Relaxed structures from a DFT study of the aqueous cleavage of the Si-O bond of Si(CH3)2-O in the ring Si(CH3)2O(SiH2O)2 (a cluster model of a low-k organosilicate) by water; 3 further explicit waters

They can include metastable forms and fragments. Learned potentials proposed many of the starting structures.

The reactants' complex (2 C, 18 H, 7 O and 3 Si atoms, singlet), relaxed in B3LYP-D4 in a continuum of water:
30
pbc="F F F"
C 0.105 -2.77 -0.386
Si -0.77 -1.659 0.795
C -1.427 -2.51 2.297
O 0.263 -0.424 1.276
Si -0.091 1.139 1.667
O -1.31 1.613 0.65
Si -2.481 0.704 -0.099
O -2.018 -0.865 0.028
O 2.896 2.547 -0.797
O 0.281 2.883 -1.641
O 2.422 -0.186 -0.751
O 0.405 0.298 -2.573
H 1.006 -3.196 0.085
H -0.556 -3.604 -0.674
H 0.405 -2.232 -1.297
H -2.17 -3.274 2.016
H -0.612 -3.01 2.847
H -1.911 -1.789 2.976
H 1.092 1.982 1.437
H -0.567 1.218 3.063
H -3.767 0.903 0.598
H -2.561 1.109 -1.513
H 3.019 2.931 0.084
H 1.966 2.772 -1.045
H -0.32 2.808 -0.881
H 0.261 1.982 -2.051
H 1.154 0.03 -1.984
H 1.869 -0.356 0.032
H 0.742 0.192 -3.475
H 2.675 0.765 -0.683

The products' complex (2 C, 18 H, 7 O and 3 Si atoms, singlet), relaxed in B3LYP-D4 in a continuum of water:
30
pbc="F F F"
C -0.318 1.472 3.115
Si -0.607 0.674 1.468
C -2.313 -0.014 1.249
O 0.518 -0.533 1.297
Si 0.799 -2.101 0.96
O -0.051 -2.579 -0.357
Si -0.371 -2.418 -1.958
O 0.139 -0.967 -2.536
O -1.345 1.181 -2.211
O 2.612 0.022 -1.777
O 2.156 2.334 -0.411
O -0.368 1.764 0.24
H -1.027 2.301 3.276
H -0.449 0.743 3.931
H 0.705 1.878 3.178
H -2.426 -0.476 0.255
H -2.522 -0.782 2.012
H -3.072 0.78 1.348
H 2.246 -2.259 0.707
H 0.353 -2.949 2.086
H 0.38 -3.458 -2.69
H -1.833 -2.555 -2.133
H -0.46 -0.164 -2.437
H -2.29 0.978 -2.135
H 3.154 0.133 -2.572
H 1.75 -0.331 -2.1
H -1.06 1.445 -1.298
H 2.38 1.505 -0.909
H 0.572 2.038 0.044
H 2.746 2.336 0.358

An intermediate (2 C, 18 H, 7 O and 3 Si atoms, singlet), relaxed in B3LYP-D4 in a continuum of water:
30
pbc="F F F"
C 0.836 -1.742 -1.565
Si -0.193 -0.213 -1.17
C -0.483 1.139 -2.445
O -0.699 0.031 0.436
Si -1.754 -0.524 1.53
O -2.742 -1.644 0.822
Si -2.773 -2.031 -0.799
O -1.761 -1.057 -1.582
O 1.373 0.715 -0.552
O 2.357 -0.357 1.588
O 0.827 2.775 0.927
O 1.505 1.516 2.965
H 1.887 -1.513 -1.802
H 0.839 -2.4 -0.677
H 0.403 -2.321 -2.394
H 0.451 1.413 -2.962
H -0.837 2.048 -1.928
H -1.235 0.863 -3.197
H -2.582 0.59 2.048
H -1.04 -1.179 2.652
H -4.166 -1.86 -1.281
H -2.399 -3.466 -0.907
H 2.03 0.842 -1.251
H 1.999 -0.006 0.697
H 1.908 -1.202 1.745
H 0.723 1.27 3.491
H 1.048 2.034 0.262
H 1.428 3.509 0.728
H 1.868 0.637 2.464
H 1.182 2.133 2.158

A reactant or product on its own (2 C, 12 H, 4 O and 3 Si atoms, singlet), relaxed in B3LYP-D4 in a continuum of water:
21
pbc="F F F"
C 1.941 0.713 2.152
Si 0.893 -0.024 0.82
C 0.716 -1.863 0.866
O 1.536 0.321 -0.689
O -0.603 0.686 0.897
Si -2.156 0.589 0.399
O -2.225 0.145 -1.179
Si -1.538 0.272 -2.668
O -0.087 -0.495 -2.723
H 2.955 0.282 2.131
H 2.026 1.805 2.026
H 1.501 0.514 3.142
H 0.229 -2.178 1.803
H 1.7 -2.355 0.806
H 0.1 -2.218 0.023
H 1.848 1.225 -0.856
H -2.766 1.925 0.563
H -2.877 -0.438 1.177
H -2.41 -0.411 -3.641
H -1.384 1.713 -2.979
H 0.598 -0.209 -2.069
